Relaxed crystal structures

Ni2In2Sn (P3m1), relaxed in r2SCAN:
{"group": "P3m1", "cell": {"a": 4.429, "c": 5.219}, "sites": [["Ni", "1a", 0, 0, 0], ["Ni", "1b", "1/3", "2/3", 0.2998], ["In", "1a", 0, 0, 0.4993], ["In", "1c", "2/3", "1/3", 0.1584], ["Sn", "1b", "1/3", "2/3", 0.8029]]}

Ni3Ga4 (R-3m), relaxed in r2SCAN:
{"group": "R-3m", "cell": {"a": 4.036, "c": 19.461}, "sites": [["Ni", "3a", 0, 0, 0], ["Ni", "6c", 0, 0, 0.2534], ["Ga", "6c", 0, 0, 0.1297], ["Ga", "6c", 0, 0, 0.3807]]}

Ni3Al2Si3 (R-3m), relaxed in r2SCAN:
{"group": "R-3m", "cell": {"a": 3.845, "c": 24.167}, "sites": [["Si", "3a", 0, 0, 0], ["Ni", "3b", 0, 0, 0.5], ["Si", "6c", 0, 0, 0.2015], ["Ni", "6c", 0, 0, 0.302], ["Al", "6c", 0, 0, 0.4039]]}

Ni3Ga2Si3 (R-3m), relaxed in r2SCAN:
{"group": "R-3m", "cell": {"a": 3.864, "c": 24.186}, "sites": [["Si", "3a", 0, 0, 0], ["Ni", "3b", 0, 0, 0.5], ["Si", "6c", 0, 0, 0.2009], ["Ni", "6c", 0, 0, 0.3018], ["Ga", "6c", 0, 0, 0.4043]]}

Ni3Al2Si3 (R3m), relaxed in r2SCAN:
{"group": "R3m", "cell": {"a": 3.874, "c": 23.849}, "sites": [["Si", "3a", 0, 0, 0], ["Al", "3a", 0, 0, 0.1995], ["Ni", "3a", 0, 0, 0.3016], ["Al", "3a", 0, 0, 0.4048], ["Ni", "3a", 0, 0, 0.5006], ["Si", "3a", 0, 0, 0.5958], ["Ni", "3a", 0, 0, 0.6963], ["Si", "3a", 0, 0, 0.8]]}

Ni3Al2Si3 (P4/nmm), relaxed in r2SCAN:
{"group": "P4/nmm", "origin": 1, "cell": {"a": 3.919, "c": 13.479}, "sites": [["Ni", "2c", 0, 0.5, 0.0044], ["Ni", "2c", 0, 0.5, 0.218], ["Ni", "2c", 0, 0.5, 0.5937], ["Al", "4f", 0, 0, 0.1094], ["Si", "4f", 0, 0, 0.3068], ["Si", "2b", 0, 0, 0.5]]}

Ni3Al2Si3 (Pmmn), relaxed in r2SCAN:
{"group": "Pmmn", "origin": 1, "cell": {"a": 3.855, "b": 3.923, "c": 13.642}, "sites": [["Ni", "2b", 0, 0.5, 0.0026], ["Ni", "2b", 0, 0.5, 0.2032], ["Ni", "2b", 0, 0.5, 0.5938], ["Al", "2a", 0, 0, 0.1094], ["Si", "2a", 0, 0, 0.3035], ["Si", "2a", 0, 0, 0.5002], ["Al", "2a", 0, 0, 0.6964], ["Si", "2a", 0, 0, 0.8953]]}
